Relaxed structures from a DFT study of F on O's site next to a vacancy of O in In2O3 (Ia-3)

They can include metastable forms, forms that only their symmetry keeps from distorting, and reference structures, such as a clean host or a free molecule. Many lattices were held, and may come from another functional. Learned potentials proposed many of the starting structures, and made any amorphous part.

A supercell with the defect (1 F, 64 In and 94 O atoms, charge +1), relaxed in r2SCAN:
159
Lattice="0 -10.157 -10.157 0 -10.157 10.157 -10.157 0 10.157" pbc="T T T"
In -2.194 -10.15 -7.615
In -0.006 -7.623 -7.273
O -0.958 -11.581 -6.403
O -1.422 -8.815 -6.041
In -2.553 -12.344 -5.084
In -5.078 -10.15 -5.071
In -0.002 -10.151 -5.069
O -1.463 -13.923 -4.145
O -3.648 -8.812 -4.095
O -4.106 -11.577 -3.731
O -0.981 -6.508 -3.738
O -1.335 -11.133 -3.641
In -0.059 -12.755 -2.968
In -2.209 -15.244 -2.543
In -2.881 -10.153 -2.528
In -2.213 -5.075 -2.536
In -0.006 -17.787 -2.215
In -5.08 -12.696 -2.198
In -0.013 -7.624 -2.204
O -3.727 -14.257 -1.422
O -0.946 -13.785 -1.36
O -6.418 -11.129 -1.421
O -1.322 -9.204 -1.403
O -4.119 -8.714 -1.333
O -0.997 -3.657 -1.339
O -1.431 -16.57 -0.981
O -3.652 -11.487 -0.964
O -1.436 -6.419 -0.974
In -0.019 -15.251 -0.001
In -5.075 -15.23 0.001
In -2.534 -13.023 -0.003
In -7.62 -12.358 0
In -10.154 -10.155 0
In -5.084 -10.159 0.004
In -2.553 -7.949 -0.001
In -5.086 -5.054 0.038
In -0.003 -5.083 0
In -2.54 -2.865 0.007
O -3.649 -16.567 0.97
O -1.389 -11.477 0.954
O -6.505 -8.814 0.964
O -3.669 -6.403 0.961
O -1.429 -1.334 0.977
O -0.969 -18.89 1.339
O -4.105 -13.801 1.343
O -4.1 -3.634 1.349
O -1.339 -14.25 1.409
O -6.055 -11.582 1.351
O -8.82 -11.128 1.424
O -3.737 -9.184 1.423
O -0.986 -8.701 1.356
O -6.429 -6.052 1.425
O -1.338 -4.108 1.425
In -5.078 -7.619 2.195
In -0.001 -2.537 2.197
In -2.879 -15.228 2.537
In -7.282 -10.159 2.537
In -2.202 -10.155 2.542
In -2.879 -5.076 2.539
In -5.085 -12.698 2.884
In -5.06 -2.536 2.918
O -1.341 -16.199 3.649
O -3.737 -11.132 3.642
O -1.343 -6.059 3.636
O -4.108 -16.658 3.744
O -6.423 -14.261 3.693
O -9.185 -13.804 3.738
O -0.958 -11.585 3.714
O -8.815 -9.196 3.667
O -6.049 -8.734 3.73
O -4.108 -6.504 3.733
O -6.418 -4.111 3.652
O -3.728 -0.954 3.668
O -3.661 -13.894 4.118
O -6.515 -11.494 4.132
O -1.42 -8.823 4.109
O -8.742 -6.425 4.115
O -3.651 -3.741 4.11
In -0.018 -5.097 5.042
In -2.542 -17.431 5.077
In -5.074 -15.237 5.084
In -0.007 -15.233 5.081
In -7.626 -13.031 5.087
In -2.523 -12.357 5.062
In -5.061 -10.145 5.055
In -7.609 -7.952 5.067
In -2.54 -7.28 5.069
In -5.081 -5.079 5.078
In -7.618 -2.883 5.082
O -6.507 -16.593 6.024
O -3.647 -8.815 6.042
O -6.508 -6.418 6.049
O -1.433 -13.898 6.053
O -8.738 -11.512 6.147
O -4.101 -11.576 6.391
O -9.173 -8.733 6.422
O -0.973 -6.506 6.409
O -6.049 -3.655 6.42
O -6.415 -19.338 6.509
O -3.751 -16.197 6.514
O -8.844 -14.284 6.467
O -6.095 -13.835 6.524
O -1.338 -11.13 6.492
O -6.386 -9.179 6.494
O -3.741 -6.048 6.497
O -8.824 -4.114 6.509
In -5.079 -17.769 7.282
In -0.004 -12.699 7.28
In -5.068 -7.602 7.274
In -7.331 -15.307 7.544
In -7.908 -10.115 7.59
In -2.864 -10.14 7.601
In -7.281 -5.08 7.62
In -5.036 -12.653 7.923
O -8.829 -16.208 8.725
O -3.8 -14.24 8.735
O -6.481 -11.209 8.735
O -1.337 -9.182 8.731
O -8.823 -6.08 8.729
O -6.068 -16.566 8.808
F -9.263 -11.628 8.827
O -4.109 -8.728 8.809
O -6.049 -6.502 8.818
O -9.192 -1.429 8.819
O -8.729 -18.972 9.173
O -3.653 -11.476 9.171
O -8.718 -8.882 9.176
O -6.504 -3.742 9.187
In -7.629 -17.435 10.162
In -7.389 -12.562 10.231
In -10.14 -10.09 10.241
In -5.068 -10.136 10.151
In -2.537 -7.954 10.161
In -7.613 -7.277 10.153
O -8.725 -13.944 11.115
O -6.503 -8.816 11.111
O -8.732 -3.746 11.126
O -9.195 -16.675 11.495
O -5.968 -11.559 11.521
O -8.735 -11.195 11.465
O -9.181 -6.516 11.486
O -3.734 -9.177 11.583
O -6.412 -6.043 11.588
In -10.132 -12.696 12.331
In -5.075 -7.612 12.357
In -7.966 -15.257 12.718
In -7.266 -10.17 12.674
In -7.952 -5.077 12.694
In -10.149 -7.615 13.042
O -8.821 -9.216 13.769
O -9.186 -13.809 13.889
O -6.048 -8.74 13.884
O -6.504 -11.496 14.267
O -8.726 -6.428 14.256
In -10.151 -10.167 15.226
In -7.616 -7.986 15.212
O -8.732 -11.501 16.207
O -9.183 -8.735 16.554
In -7.958 -10.163 17.772
